Relaxed surfaces of V4GaGeC2 (P-6m2)

Miller indices refer to the conventional cell with roughly a = 3.0 Å, c = 12.5 Å. A slab's termination, or an adsorbate's site, needn't be the most stable one. Unless it was free, the lattice is the bulk crystal's, which may come from another functional.

A (0001) slab (2 C, 1 Ga, 1 Ge and 4 V atoms), relaxed in RPBE with the first 3 atoms held:
8
Lattice="2.9881 0 0 -1.494 2.5878 0 0 0 25.1737" pbc="T T F"
C 1.494 0.863 10.393
V 0 1.725 11.469
Ga 0 0 13.595
Ge 0 1.725 7.06
V 0 0 9.306
V 0 1.725 15.734
C 1.494 0.863 16.849
V 0 0 17.861

A (0001) slab with N added as an adsorbate (6 C, 3 Ga, 3 Ge, 1 N and 12 V atoms), relaxed in RPBE with the first 15 atoms held:
25
Lattice="0 5.1755 0 -4.4821 2.5878 0 0 0 25.1737" pbc="T T F"
Ge -2.988 1.725 5.81
Ge 0 1.725 5.81
Ge -1.494 4.313 5.81
V 0 0 8.056
V -1.494 2.588 8.056
V -2.988 5.176 8.056
C -1.494 0.863 9.143
C -2.988 3.45 9.143
C 0 3.45 9.143
V -2.988 1.725 10.219
V 0 1.725 10.219
V -1.494 4.313 10.219
Ga 0 0 12.345
Ga -1.494 2.588 12.345
Ga -2.988 5.176 12.345
V -1.492 4.312 14.421
V -2.985 1.724 14.499
V -4.48 4.31 14.499
C -1.492 0.869 15.572
C -2.992 3.445 15.572
C -4.473 6.033 15.571
V -1.491 2.737 16.664
V -2.856 5.1 16.663
V -0.128 5.098 16.664
N -1.492 4.312 17.739
